Relaxed structures from a DFT study of the ligand transfer Cl* + Hhfac → hfac* + HCl, which hands hfac to a top Hf atom (originally bonded to 4 O and 3 Cl) on chlorinated monoclinic HfO2(-111), with 9.2 Cl per nm²

They can include metastable forms and reference structures, such as a clean host or a free molecule. Learned potentials proposed many of the starting structures, and made any amorphous part.

A slab (C5Cl24F6H2Hf36O62), relaxed in r2SCAN+rVV10 with the first 42 atoms held:
135
Lattice="11.8704 0 0 -4.9449 11.0328 0 0 0 30" pbc="T T F"
Cl 4.511 2.11 6
Cl -1.092 5.788 6.001
Cl 5.171 9.465 6
Cl -0.351 2.509 6.469
Cl 5.913 6.187 6.468
Cl 0.31 9.863 6.469
Cl 7.944 3.608 6.684
Cl 2.34 7.286 6.684
Cl -3.265 10.963 6.684
Cl 7.888 0.628 6.99
Cl 2.283 4.305 6.99
Cl -3.322 7.982 6.99
O 10.39 0.469 8.192
Hf 9.594 2.335 8.177
O 4.785 4.146 8.191
Hf 3.989 6.012 8.177
O -0.821 7.824 8.192
Hf -1.616 9.69 8.177
Hf 3.752 2.41 8.281
Hf -1.853 6.087 8.281
Hf 4.413 9.765 8.281
O 4.139 0.48 8.472
O -1.466 4.158 8.473
O 4.799 7.835 8.473
Hf 6.124 0.074 8.667
Hf 0.519 3.752 8.666
Hf 6.784 7.429 8.666
O 1.78 2.051 8.759
O 8.045 5.729 8.76
O 2.44 9.406 8.759
Hf 0.452 0.42 8.874
Hf 6.717 4.098 8.874
Hf 1.112 7.775 8.874
O 5.896 2.092 9.122
O 0.29 5.77 9.121
O 6.556 9.447 9.121
O -0.585 2.196 9.509
O 5.681 5.873 9.509
O 0.076 9.551 9.509
O 8.383 2.891 9.671
O 2.777 6.569 9.671
O -2.828 10.246 9.671
O 3.76 2.922 10.388
O -1.846 6.598 10.388
O 4.42 10.276 10.39
O 6.624 0.19 10.747
O 1.019 3.868 10.748
O 7.284 7.545 10.747
O 0.229 0.289 10.986
O 6.495 3.966 10.986
O 0.89 7.645 10.985
Hf 5.438 2.032 11.284
Hf -0.168 5.71 11.283
Hf 6.099 9.387 11.284
O 4.852 7.765 11.449
O 4.192 0.41 11.45
O -1.414 4.086 11.452
Hf -0.273 2.315 11.623
Hf 5.993 5.992 11.621
Hf 0.387 9.671 11.623
Hf 8.528 3.475 11.667
Hf 2.922 7.156 11.666
Hf -2.683 10.833 11.667
O 9.673 1.689 11.83
O 4.067 5.369 11.828
O -1.539 9.048 11.827
Hf 8.428 0.061 11.982
Hf 2.825 3.74 11.981
Hf -2.78 7.418 11.982
O 1.755 1.821 12.296
O 8.02 5.495 12.295
O 2.414 9.175 12.296
O 7.238 1.906 12.518
O 1.634 5.587 12.515
O -3.972 9.265 12.516
O 4.496 2.843 12.884
O -1.107 6.524 12.881
O 5.155 10.193 12.887
O -0.124 2.904 13.644
O 6.143 6.585 13.638
O 0.538 10.263 13.643
O 8.844 3.58 13.751
O 3.239 7.266 13.751
O -2.364 10.944 13.751
O 7.977 0 14.147
O 2.369 3.679 14.147
O -3.234 7.356 14.142
Hf 1.548 1.678 14.413
Hf 7.813 5.354 14.409
Hf 2.203 9.034 14.413
O 0.207 0.062 14.504
O 6.473 3.734 14.506
O 0.867 7.413 14.507
Hf 7.731 2.021 14.573
Hf 2.125 5.7 14.569
Hf -3.478 9.378 14.571
O 9.716 1.62 14.818
O 4.111 5.301 14.804
O -1.493 8.979 14.804
Hf 4.5 3.371 14.993
Hf -1.108 7.048 14.993
Hf 5.161 10.72 14.989
O 3.464 1.631 15.119
Hf -1.353 3.442 15.139
O -2.138 5.304 15.102
Hf 4.913 7.124 15.132
O 4.115 8.984 15.13
Hf -0.694 10.799 15.139
Cl 5.986 1.467 16.27
Cl 0.376 5.151 16.27
Cl 6.644 8.826 16.253
Cl 0.317 2.171 16.608
Cl 6.576 5.848 16.595
Cl 0.969 9.518 16.608
Cl 8.587 3.27 16.812
Cl 2.977 6.921 16.801
Cl -2.62 10.614 16.81
Cl 3.79 3.675 17.294
Cl -1.862 7.34 17.273
Cl 4.445 11.029 17.294
O 5.412 8.146 19.046
H 3.918 8.928 19.043
F 0.641 7.325 19.438
O 2.971 8.877 19.365
F 7.455 6.58 19.618
F 6.01 4.965 19.714
C 5.156 7.178 19.767
C 2.855 7.767 20.046
C 6.296 6.206 20.142
C 3.865 6.889 20.301
C 1.429 7.529 20.504
H 3.686 6.001 20.886
F 0.959 8.588 21.169
F 1.341 6.458 21.298
F 6.427 6.155 21.48

A slab (C5Cl24F6H2Hf36O62), relaxed in r2SCAN+rVV10 with the first 42 atoms held:
135
Lattice="11.8704 0 0 -4.9449 11.0328 0 0 0 30" pbc="T T F"
Cl 4.511 2.11 6
Cl -1.092 5.788 6.001
Cl 5.171 9.465 6
Cl -0.351 2.509 6.469
Cl 5.913 6.187 6.468
Cl 0.31 9.863 6.469
Cl 7.944 3.608 6.684
Cl 2.34 7.286 6.684
Cl -3.265 10.963 6.684
Cl 7.888 0.628 6.99
Cl 2.283 4.305 6.99
Cl -3.322 7.982 6.99
O 10.39 0.469 8.192
Hf 9.594 2.335 8.177
O 4.785 4.146 8.191
Hf 3.989 6.012 8.177
O -0.821 7.824 8.192
Hf -1.616 9.69 8.177
Hf 3.752 2.41 8.281
Hf -1.853 6.087 8.281
Hf 4.413 9.765 8.281
O 4.139 0.48 8.472
O -1.466 4.158 8.473
O 4.799 7.835 8.473
Hf 6.124 0.074 8.667
Hf 0.519 3.752 8.666
Hf 6.784 7.429 8.666
O 1.78 2.051 8.759
O 8.045 5.729 8.76
O 2.44 9.406 8.759
Hf 0.452 0.42 8.874
Hf 6.717 4.098 8.874
Hf 1.112 7.775 8.874
O 5.896 2.092 9.122
O 0.29 5.77 9.121
O 6.556 9.447 9.121
O -0.585 2.196 9.509
O 5.681 5.873 9.509
O 0.076 9.551 9.509
O 8.383 2.891 9.671
O 2.777 6.569 9.671
O -2.828 10.246 9.671
O 3.76 2.922 10.388
O -1.846 6.598 10.388
O 4.421 10.276 10.388
O 6.625 0.19 10.747
O 1.018 3.867 10.747
O 7.284 7.545 10.747
O 0.229 0.289 10.986
O 6.495 3.967 10.986
O 0.889 7.644 10.985
Hf 5.438 2.033 11.284
Hf -0.167 5.71 11.283
Hf 6.101 9.386 11.281
O 4.192 0.409 11.45
O -1.414 4.087 11.452
O 4.853 7.765 11.451
Hf -0.273 2.315 11.622
Hf 5.992 5.994 11.625
Hf 0.387 9.67 11.623
Hf 8.527 3.478 11.668
Hf 2.923 7.155 11.667
Hf -2.682 10.832 11.667
O 9.672 1.69 11.828
O 4.068 5.369 11.83
O -1.538 9.047 11.828
Hf 8.426 0.062 11.978
Hf 2.825 3.739 11.981
Hf -2.781 7.416 11.983
O 1.756 1.82 12.295
O 8.018 5.498 12.298
O 2.415 9.174 12.294
O 7.237 1.909 12.517
O 1.634 5.586 12.515
O -3.972 9.263 12.516
O 4.498 2.844 12.884
O -1.108 6.522 12.882
O 5.155 10.195 12.883
O -0.12 2.907 13.641
O 6.139 6.585 13.646
O 0.538 10.26 13.641
O -2.363 10.941 13.75
O 8.842 3.585 13.751
O 3.241 7.264 13.752
O 7.976 -0.001 14.139
O 2.372 3.678 14.145
O -3.236 7.357 14.147
Hf 1.55 1.678 14.411
Hf 7.811 5.356 14.417
Hf 2.207 9.032 14.411
O 0.209 0.061 14.497
O 6.473 3.735 14.512
O 0.868 7.412 14.506
Hf 7.732 2.02 14.573
Hf 2.127 5.699 14.568
Hf -3.477 9.379 14.571
O 9.718 1.622 14.802
O 4.112 5.301 14.813
O -1.492 8.977 14.805
Hf 4.501 3.369 14.994
Hf -1.104 7.047 14.992
Hf 5.161 10.721 14.971
O 3.466 1.628 15.114
Hf -1.353 3.443 15.133
O -2.14 5.306 15.108
Hf 4.914 7.12 15.147
O 4.12 8.982 15.125
Hf -0.691 10.798 15.138
Cl 5.987 1.466 16.27
Cl 0.38 5.136 16.262
Cl 6.641 8.843 16.264
Cl 0.305 2.156 16.607
Cl 6.588 5.862 16.61
Cl 0.974 9.521 16.604
Cl 8.59 3.267 16.809
Cl 2.969 6.92 16.805
Cl -2.615 10.612 16.809
Cl 9.335 0.015 17.26
Cl 3.785 3.659 17.29
Cl -1.816 7.339 17.286
O 5.07 8.165 19.071
H 3.461 8.331 19.118
F 7.662 8.494 19.406
F -4.695 10.607 19.367
O 2.665 8.852 19.452
F 6.454 0.347 19.653
C 5.398 9.113 19.794
C 6.898 9.429 19.956
C 3.155 9.807 20.195
C 4.481 9.983 20.452
C 2.082 10.756 20.695
H 4.824 10.803 21.062
F 7.222 9.539 21.255
F 1.126 10.092 21.353
F 7.535 0.651 21.51

A slab (C5Cl24F6H2Hf36O62), relaxed in r2SCAN+rVV10 with the first 42 atoms held:
135
Lattice="11.8704 0 0 -4.9449 11.0328 0 0 0 30" pbc="T T F"
Cl 4.511 2.11 6
Cl -1.092 5.788 6.001
Cl 5.171 9.465 6
Cl -0.351 2.509 6.469
Cl 5.913 6.187 6.468
Cl 0.31 9.863 6.469
Cl 7.944 3.608 6.684
Cl 2.34 7.286 6.684
Cl -3.265 10.963 6.684
Cl 7.888 0.628 6.99
Cl 2.283 4.305 6.99
Cl -3.322 7.982 6.99
O 10.39 0.469 8.192
Hf 9.594 2.335 8.177
O 4.785 4.146 8.191
Hf 3.989 6.012 8.177
O -0.821 7.824 8.192
Hf -1.616 9.69 8.177
Hf 3.752 2.41 8.281
Hf -1.853 6.087 8.281
Hf 4.413 9.765 8.281
O 4.139 0.48 8.472
O -1.466 4.158 8.473
O 4.799 7.835 8.473
Hf 6.124 0.074 8.667
Hf 0.519 3.752 8.666
Hf 6.784 7.429 8.666
O 1.78 2.051 8.759
O 8.045 5.729 8.76
O 2.44 9.406 8.759
Hf 0.452 0.42 8.874
Hf 6.717 4.098 8.874
Hf 1.112 7.775 8.874
O 5.896 2.092 9.122
O 0.29 5.77 9.121
O 6.556 9.447 9.121
O -0.585 2.196 9.509
O 5.681 5.873 9.509
O 0.076 9.551 9.509
O 8.383 2.891 9.671
O 2.777 6.569 9.671
O -2.828 10.246 9.671
O 3.759 2.921 10.388
O -1.845 6.598 10.388
O 4.42 10.276 10.388
O 6.624 0.19 10.747
O 1.018 3.868 10.747
O 7.284 7.545 10.747
O 0.229 0.289 10.985
O 6.495 3.967 10.986
O 0.89 7.644 10.986
Hf 5.438 2.033 11.284
Hf -0.166 5.709 11.284
Hf 6.1 9.387 11.281
O 4.193 0.409 11.451
O -1.414 4.086 11.452
O 4.853 7.765 11.452
Hf -0.273 2.316 11.623
Hf 5.993 5.993 11.624
Hf 0.387 9.67 11.624
Hf 8.527 3.477 11.668
Hf 2.922 7.155 11.667
Hf -2.682 10.833 11.666
O 9.671 1.691 11.829
O 4.067 5.369 11.827
O -1.538 9.047 11.828
Hf 8.426 0.062 11.979
Hf 2.825 3.74 11.982
Hf -2.78 7.416 11.981
O 1.755 1.82 12.295
O 8.02 5.497 12.297
O 2.416 9.175 12.296
O 7.237 1.908 12.518
O 1.633 5.585 12.515
O -3.971 9.264 12.515
O 4.497 2.844 12.884
O -1.108 6.52 12.883
O 5.158 10.199 12.882
O -0.123 2.906 13.642
O 6.141 6.581 13.643
O 0.539 10.259 13.643
O 3.238 7.262 13.749
O -2.361 10.943 13.749
O 8.843 3.583 13.752
O 7.977 0 14.142
O 2.369 3.678 14.146
O -3.234 7.357 14.145
Hf 1.549 1.679 14.412
Hf 7.811 5.355 14.414
Hf 2.207 9.03 14.414
O 0.21 0.061 14.499
O 6.474 3.734 14.513
O 0.865 7.412 14.505
Hf 7.732 2.021 14.573
Hf 2.125 5.7 14.571
Hf -3.474 9.379 14.566
O 9.718 1.621 14.812
O 4.111 5.299 14.805
O -1.492 8.978 14.807
Hf 4.501 3.37 14.996
Hf -1.107 7.046 14.992
Hf 5.162 10.722 14.976
O 3.465 1.629 15.117
Hf -1.353 3.442 15.138
O -2.141 5.305 15.111
Hf 4.912 7.117 15.141
O 4.127 8.982 15.109
Hf -0.692 10.799 15.139
Cl 5.988 1.464 16.269
Cl 0.377 5.145 16.269
Cl 6.645 8.833 16.252
Cl 0.314 2.162 16.604
Cl 6.585 5.855 16.606
Cl 0.969 9.517 16.609
Cl 8.595 3.259 16.816
Cl 2.973 6.937 16.795
Cl -2.619 10.616 16.808
Cl 3.791 3.674 17.289
Cl -1.844 7.343 17.285
Cl 4.395 11.015 17.272
H 6.662 9.319 19.093
O 5.541 8.165 19.151
O 6.977 10.235 19.379
F 2.422 8.507 19.625
F -0.609 1.91 19.679
C 4.753 8.688 19.948
F 3.512 6.659 19.953
C 6.056 10.67 20.197
C 3.448 7.941 20.288
C 4.946 9.964 20.553
C 11.279 1.042 20.7
H 4.222 10.377 21.237
F 0.614 1.106 21.275
F 10.365 1.429 21.593
F 3.178 8.027 21.601

A slab (C5Cl23F6HHf36O62), relaxed in r2SCAN+rVV10 with the first 42 atoms held:
133
Lattice="11.8704 0 0 -4.9449 11.0328 0 0 0 30" pbc="T T F"
Cl 4.511 2.11 6
Cl -1.092 5.788 6.001
Cl 5.171 9.465 6
Cl -0.351 2.509 6.469
Cl 5.913 6.187 6.468
Cl 0.31 9.863 6.469
Cl 7.944 3.608 6.684
Cl 2.34 7.286 6.684
Cl -3.265 10.963 6.684
Cl 7.888 0.628 6.99
Cl 2.283 4.305 6.99
Cl -3.322 7.982 6.99
O 10.39 0.469 8.192
Hf 9.594 2.335 8.177
O 4.785 4.146 8.191
Hf 3.989 6.012 8.177
O -0.821 7.824 8.192
Hf -1.616 9.69 8.177
Hf 3.752 2.41 8.281
Hf -1.853 6.087 8.281
Hf 4.413 9.765 8.281
O 4.139 0.48 8.472
O -1.466 4.158 8.473
O 4.799 7.835 8.473
Hf 6.124 0.074 8.667
Hf 0.519 3.752 8.666
Hf 6.784 7.429 8.666
O 1.78 2.051 8.759
O 8.045 5.729 8.76
O 2.44 9.406 8.759
Hf 0.452 0.42 8.874
Hf 6.717 4.098 8.874
Hf 1.112 7.775 8.874
O 5.896 2.092 9.122
O 0.29 5.77 9.121
O 6.556 9.447 9.121
O -0.585 2.196 9.509
O 5.681 5.873 9.509
O 0.076 9.551 9.509
O 8.383 2.891 9.671
O 2.777 6.569 9.671
O -2.828 10.246 9.671
O 3.771 2.916 10.392
O -1.846 6.618 10.363
O 4.418 10.267 10.393
O 6.632 0.186 10.749
O 1.017 3.86 10.736
O 7.274 7.558 10.753
O 0.229 0.293 10.98
O 6.486 3.958 10.994
O 0.893 7.654 10.985
Hf 5.456 2.025 11.281
Hf -0.176 5.712 11.262
Hf 6.103 9.391 11.28
O 4.201 0.414 11.443
O -1.418 4.084 11.436
O 4.857 7.762 11.463
Hf -0.28 2.311 11.618
Hf 0.397 9.67 11.642
Hf 8.526 3.471 11.657
Hf 5.978 6.004 11.661
Hf 2.924 7.168 11.679
Hf -2.674 10.849 11.655
O 9.669 1.684 11.816
O -1.532 9.061 11.838
O 4.064 5.358 11.86
Hf 8.433 0.043 11.994
Hf 2.811 3.735 11.956
Hf -2.782 7.434 11.951
O 8.016 5.511 12.246
O 1.757 1.829 12.28
O 2.422 9.169 12.324
O 7.242 1.887 12.525
O 1.62 5.584 12.464
O -3.957 9.295 12.499
O -1.138 6.503 12.843
O 4.506 2.825 12.908
O 5.164 10.193 12.885
O -0.108 2.909 13.634
O 8.847 3.569 13.734
O 6.083 6.511 13.734
O 0.544 10.292 13.65
O 3.249 7.231 13.759
O -2.335 11.011 13.755
O 2.398 3.698 14.106
O -3.225 7.378 14.104
O 3.041 10.996 14.176
Hf 1.546 1.704 14.408
Hf 7.831 5.361 14.355
O 0.798 7.446 14.364
O 0.223 0.077 14.48
O 6.483 3.735 14.501
Hf 2.079 5.728 14.498
Hf 2.217 9 14.46
Hf -3.464 9.405 14.544
Hf 7.751 1.999 14.565
O 9.731 1.591 14.766
O -1.494 9.01 14.796
Hf 4.52 3.386 14.942
Hf -1.126 7.067 14.941
O 4.018 5.298 15.044
Hf 5.179 10.691 14.987
Hf -1.364 3.433 15.121
O -2.124 5.301 15.079
O 4.174 8.925 15.131
Hf -0.701 10.847 15.131
O 3.42 1.712 15.274
Hf 4.918 7.063 15.381
Cl 5.988 1.506 16.242
Cl 0.375 5.061 16.189
Cl 6.723 8.853 16.254
Cl 0.291 2.12 16.602
Cl 7.048 5.851 16.574
Cl 2.508 7.12 16.618
Cl 0.895 9.612 16.613
Cl 8.672 3.153 16.838
Cl -2.606 10.587 16.817
O 4.48 3.888 17.071
Cl -1.65 7.33 17.288
Cl 4.432 10.966 17.281
O 4.921 6.973 17.538
C 4.329 4.05 18.31
F 2.8 2.263 18.413
C 4.836 6.491 18.687
F 4.833 1.861 19.049
C 3.854 2.782 19.052
C 4.548 5.183 19.091
F 6.054 8.332 19.514
C 4.998 7.563 19.783
F 3.905 8.336 19.803
H 4.44 5.044 20.156
F 3.504 3.002 20.321
F 5.16 7.039 21.003

A slab (C5Cl24F6H2Hf36O62), relaxed in r2SCAN+rVV10 with the first 42 atoms held:
135
Lattice="11.8704 0 0 -4.9449 11.0328 0 0 0 30" pbc="T T F"
Cl 4.511 2.11 6
Cl -1.092 5.788 6.001
Cl 5.171 9.465 6
Cl -0.351 2.509 6.469
Cl 5.913 6.187 6.468
Cl 0.31 9.863 6.469
Cl 7.944 3.608 6.684
Cl 2.34 7.286 6.684
Cl -3.265 10.963 6.684
Cl 7.888 0.628 6.99
Cl 2.283 4.305 6.99
Cl -3.322 7.982 6.99
O 10.39 0.469 8.192
Hf 9.594 2.335 8.177
O 4.785 4.146 8.191
Hf 3.989 6.012 8.177
O -0.821 7.824 8.192
Hf -1.616 9.69 8.177
Hf 3.752 2.41 8.281
Hf -1.853 6.087 8.281
Hf 4.413 9.765 8.281
O 4.139 0.48 8.472
O -1.466 4.158 8.473
O 4.799 7.835 8.473
Hf 6.124 0.074 8.667
Hf 0.519 3.752 8.666
Hf 6.784 7.429 8.666
O 1.78 2.051 8.759
O 8.045 5.729 8.76
O 2.44 9.406 8.759
Hf 0.452 0.42 8.874
Hf 6.717 4.098 8.874
Hf 1.112 7.775 8.874
O 5.896 2.092 9.122
O 0.29 5.77 9.121
O 6.556 9.447 9.121
O -0.585 2.196 9.509
O 5.681 5.873 9.509
O 0.076 9.551 9.509
O 8.383 2.891 9.671
O 2.777 6.569 9.671
O -2.828 10.246 9.671
O 3.759 2.922 10.389
O -1.845 6.599 10.388
O 4.42 10.276 10.388
O 6.624 0.19 10.748
O 1.019 3.868 10.748
O 7.284 7.546 10.747
O 0.23 0.29 10.985
O 6.494 3.966 10.985
O 0.889 7.644 10.986
Hf 5.438 2.032 11.284
Hf -0.166 5.709 11.283
Hf 6.098 9.388 11.284
O -1.413 4.087 11.45
O 4.191 0.409 11.45
O 4.851 7.764 11.451
Hf -0.273 2.315 11.623
Hf 5.992 5.993 11.622
Hf 0.388 9.671 11.623
Hf 8.528 3.477 11.665
Hf 2.922 7.154 11.667
Hf -2.683 10.833 11.667
O 9.673 1.691 11.828
O 4.067 5.369 11.829
O -1.538 9.047 11.829
Hf 8.43 0.06 11.982
Hf 2.824 3.739 11.984
Hf -2.781 7.418 11.979
O 1.754 1.82 12.298
O 8.021 5.498 12.292
O 2.414 9.175 12.296
O 7.239 1.908 12.514
O 1.633 5.585 12.518
O -3.971 9.265 12.516
O 4.495 2.841 12.885
O -1.109 6.519 12.884
O 5.157 10.197 12.884
O -0.123 2.908 13.643
O 6.141 6.581 13.642
O 0.536 10.261 13.643
O 8.846 3.587 13.748
O 3.239 7.264 13.751
O -2.364 10.943 13.752
O 7.975 0.001 14.145
O 2.37 3.679 14.15
O -3.234 7.355 14.142
Hf 1.546 1.678 14.416
Hf 7.814 5.354 14.406
Hf 2.206 9.034 14.413
O 0.208 0.06 14.509
O 6.472 3.736 14.503
O 0.867 7.414 14.505
Hf 7.73 2.022 14.567
Hf 2.126 5.7 14.574
Hf -3.478 9.378 14.569
O 9.716 1.624 14.807
O 4.111 5.299 14.809
O -1.494 8.977 14.809
Hf 4.5 3.369 14.994
Hf -1.106 7.046 14.986
Hf 5.16 10.725 14.997
O 3.461 1.63 15.121
Hf -1.352 3.443 15.138
O -2.144 5.306 15.12
Hf 4.908 7.123 15.136
O 4.121 8.985 15.116
Hf -0.694 10.799 15.139
Cl 5.987 1.461 16.263
Cl 0.376 5.151 16.269
Cl 6.647 8.817 16.255
Cl 0.311 2.173 16.61
Cl 6.581 5.84 16.598
Cl 0.971 9.518 16.608
Cl 8.574 3.251 16.795
Cl 2.985 6.933 16.809
Cl -2.624 10.614 16.811
Cl 3.811 3.669 17.298
Cl -1.837 7.352 17.284
Cl 4.458 11.021 17.291
F 5.428 7.79 19
F -1.332 4.447 19.08
F 7.462 8.337 19.52
F 9.885 2.485 19.733
H 8.913 6.374 19.813
C 8.319 4.266 19.942
C 8.096 5.674 19.888
C 6.802 6.102 19.901
C 6.425 7.573 19.872
O 7.422 3.419 19.99
C 9.785 3.782 19.981
H 6.129 4.378 19.979
O 5.759 5.318 19.958
F 6.003 7.966 21.08
F -1.569 4.03 21.196

A slab (C5Cl24F6H2Hf36O62), relaxed in r2SCAN+rVV10 with the first 42 atoms held:
135
Lattice="11.8704 0 0 -4.9449 11.0328 0 0 0 30" pbc="T T F"
Cl 4.511 2.11 6
Cl -1.092 5.788 6.001
Cl 5.171 9.465 6
Cl -0.351 2.509 6.469
Cl 5.913 6.187 6.468
Cl 0.31 9.863 6.469
Cl 7.944 3.608 6.684
Cl 2.34 7.286 6.684
Cl -3.265 10.963 6.684
Cl 7.888 0.628 6.99
Cl 2.283 4.305 6.99
Cl -3.322 7.982 6.99
O 10.39 0.469 8.192
Hf 9.594 2.335 8.177
O 4.785 4.146 8.191
Hf 3.989 6.012 8.177
O -0.821 7.824 8.192
Hf -1.616 9.69 8.177
Hf 3.752 2.41 8.281
Hf -1.853 6.087 8.281
Hf 4.413 9.765 8.281
O 4.139 0.48 8.472
O -1.466 4.158 8.473
O 4.799 7.835 8.473
Hf 6.124 0.074 8.667
Hf 0.519 3.752 8.666
Hf 6.784 7.429 8.666
O 1.78 2.051 8.759
O 8.045 5.729 8.76
O 2.44 9.406 8.759
Hf 0.452 0.42 8.874
Hf 6.717 4.098 8.874
Hf 1.112 7.775 8.874
O 5.896 2.092 9.122
O 0.29 5.77 9.121
O 6.556 9.447 9.121
O -0.585 2.196 9.509
O 5.681 5.873 9.509
O 0.076 9.551 9.509
O 8.383 2.891 9.671
O 2.777 6.569 9.671
O -2.828 10.246 9.671
O 3.76 2.922 10.388
O -1.846 6.598 10.388
O 4.421 10.276 10.388
O 6.624 0.19 10.747
O 1.019 3.868 10.748
O 7.284 7.546 10.748
O 0.229 0.289 10.986
O 6.495 3.967 10.986
O 0.889 7.644 10.985
Hf 5.438 2.033 11.284
Hf -0.167 5.71 11.283
Hf 6.1 9.386 11.281
O 4.192 0.409 11.449
O -1.414 4.087 11.451
O 4.852 7.765 11.451
Hf -0.273 2.316 11.622
Hf 5.992 5.994 11.624
Hf 0.387 9.67 11.622
Hf 8.527 3.478 11.668
Hf 2.923 7.156 11.667
Hf -2.682 10.833 11.667
O 9.672 1.691 11.829
O 4.068 5.369 11.83
O -1.538 9.047 11.828
Hf 8.426 0.063 11.977
Hf 2.825 3.739 11.981
Hf -2.78 7.417 11.982
O 1.756 1.82 12.295
O 8.018 5.498 12.298
O 2.415 9.174 12.294
O 7.237 1.909 12.518
O 1.634 5.586 12.515
O -3.972 9.264 12.516
O 4.498 2.843 12.884
O -1.108 6.521 12.882
O 5.155 10.195 12.883
O -0.12 2.908 13.641
O 6.14 6.585 13.646
O 0.538 10.261 13.641
O -2.362 10.943 13.75
O 8.842 3.585 13.752
O 3.241 7.264 13.752
O 7.977 0 14.14
O 2.373 3.679 14.145
O -3.236 7.358 14.147
Hf 1.549 1.679 14.411
Hf 7.811 5.357 14.416
Hf 2.206 9.033 14.411
O 0.209 0.063 14.496
O 6.473 3.736 14.512
O 0.868 7.412 14.506
Hf 7.732 2.021 14.573
Hf 2.127 5.699 14.567
Hf -3.477 9.38 14.57
O 9.718 1.622 14.803
O 4.112 5.301 14.812
O -1.492 8.978 14.806
Hf 4.5 3.37 14.995
Hf -1.105 7.048 14.993
Hf 5.16 10.722 14.971
O 3.464 1.63 15.117
Hf -1.354 3.443 15.133
O -2.141 5.307 15.11
Hf 4.914 7.121 15.144
O 4.119 8.983 15.125
Hf -0.692 10.799 15.138
Cl 5.986 1.467 16.27
Cl 0.381 5.135 16.261
Cl 6.64 8.843 16.259
Cl 0.306 2.156 16.607
Cl 6.589 5.864 16.609
Cl 0.975 9.522 16.604
Cl 8.59 3.267 16.81
Cl 2.969 6.921 16.804
Cl -2.616 10.61 16.81
Cl 9.336 0.012 17.261
Cl 3.79 3.668 17.293
Cl -1.815 7.339 17.287
O 5.092 8.142 19.056
H 3.486 8.291 19.117
F 7.682 8.526 19.324
F -4.708 10.631 19.37
O 2.685 8.799 19.462
F 6.42 0.259 19.723
C 5.417 9.092 19.776
C 6.915 9.428 19.922
C 3.17 9.752 20.21
C 4.497 9.945 20.453
C 2.088 10.673 20.744
H 4.836 10.763 21.068
F 7.26 9.497 21.218
F 1.165 9.982 21.42
F 7.541 0.573 21.554

A slab (C5Cl24F6H2Hf36O62), relaxed in r2SCAN+rVV10 with the first 42 atoms held:
135
Lattice="11.8704 0 0 -4.9449 11.0328 0 0 0 30" pbc="T T F"
Cl 4.511 2.11 6
Cl -1.092 5.788 6.001
Cl 5.171 9.465 6
Cl -0.351 2.509 6.469
Cl 5.913 6.187 6.468
Cl 0.31 9.863 6.469
Cl 7.944 3.608 6.684
Cl 2.34 7.286 6.684
Cl -3.265 10.963 6.684
Cl 7.888 0.628 6.99
Cl 2.283 4.305 6.99
Cl -3.322 7.982 6.99
O 10.39 0.469 8.192
Hf 9.594 2.335 8.177
O 4.785 4.146 8.191
Hf 3.989 6.012 8.177
O -0.821 7.824 8.192
Hf -1.616 9.69 8.177
Hf 3.752 2.41 8.281
Hf -1.853 6.087 8.281
Hf 4.413 9.765 8.281
O 4.139 0.48 8.472
O -1.466 4.158 8.473
O 4.799 7.835 8.473
Hf 6.124 0.074 8.667
Hf 0.519 3.752 8.666
Hf 6.784 7.429 8.666
O 1.78 2.051 8.759
O 8.045 5.729 8.76
O 2.44 9.406 8.759
Hf 0.452 0.42 8.874
Hf 6.717 4.098 8.874
Hf 1.112 7.775 8.874
O 5.896 2.092 9.122
O 0.29 5.77 9.121
O 6.556 9.447 9.121
O -0.585 2.196 9.509
O 5.681 5.873 9.509
O 0.076 9.551 9.509
O 8.383 2.891 9.671
O 2.777 6.569 9.671
O -2.828 10.246 9.671
O 3.759 2.922 10.388
O -1.844 6.598 10.388
O 4.419 10.277 10.389
O 6.625 0.19 10.748
O 1.018 3.868 10.748
O 7.284 7.544 10.747
O 0.229 0.29 10.985
O 6.496 3.967 10.985
O 0.89 7.644 10.986
Hf 5.438 2.034 11.283
Hf -0.165 5.709 11.284
Hf 6.098 9.387 11.283
O 4.193 0.41 11.45
O -1.413 4.087 11.452
O 4.852 7.764 11.451
Hf -0.273 2.315 11.624
Hf 5.992 5.993 11.624
Hf 0.388 9.67 11.622
Hf 8.528 3.476 11.667
Hf 2.922 7.154 11.668
Hf -2.682 10.835 11.665
O 9.672 1.69 11.831
O 4.066 5.37 11.827
O -1.537 9.046 11.828
Hf 8.429 0.06 11.983
Hf 2.824 3.741 11.983
Hf -2.781 7.417 11.978
O 1.754 1.821 12.296
O 8.02 5.497 12.295
O 2.415 9.175 12.297
O 7.238 1.908 12.518
O 1.633 5.587 12.518
O -3.972 9.264 12.511
O 4.499 2.85 12.88
O -1.108 6.52 12.885
O 5.155 10.194 12.885
O -0.125 2.903 13.645
O 6.141 6.582 13.644
O 0.539 10.259 13.641
O -2.364 10.939 13.743
O 8.846 3.585 13.752
O 3.239 7.265 13.753
O 2.367 3.679 14.146
O -3.232 7.356 14.14
O 7.976 0.001 14.151
Hf 1.549 1.676 14.414
Hf 7.812 5.356 14.408
Hf 2.207 9.032 14.415
O 0.205 0.06 14.5
O 6.475 3.737 14.508
O 0.866 7.413 14.508
Hf 7.73 2.024 14.572
Hf 2.127 5.699 14.578
Hf -3.476 9.379 14.562
O 9.713 1.622 14.818
O 4.112 5.3 14.803
O -1.492 8.977 14.811
Hf 4.501 3.37 14.988
Hf -1.107 7.046 14.986
Hf 5.162 10.724 14.993
O 3.475 1.627 15.092
Hf -1.354 3.443 15.14
O -2.145 5.307 15.118
Hf 4.907 7.122 15.142
O 4.121 8.987 15.126
Hf -0.69 10.798 15.133
Cl 6.655 8.809 16.246
Cl 5.986 1.469 16.271
Cl 0.37 5.155 16.272
Cl 0.315 2.176 16.606
Cl 6.571 5.835 16.605
Cl 0.969 9.522 16.61
Cl 8.591 3.258 16.818
Cl 2.981 6.929 16.808
Cl -2.638 10.637 16.78
Cl 3.746 3.647 17.269
Cl -1.858 7.35 17.288
Cl 4.502 11.015 17.308
O 5.643 8.096 19.169
H 6.591 9.431 19.198
F 4.643 5.694 19.549
O -4.399 9.837 19.47
F 6.676 4.949 19.697
F -1.676 9.969 19.655
C 6.369 7.306 19.782
C 5.823 5.903 20.111
C -3.73 8.881 20.063
C 7.68 7.613 20.25
C -2.385 9.344 20.597
H 8.285 6.874 20.752
F -1.667 8.315 21.054
F 5.694 5.776 21.444
F -2.575 10.204 21.609
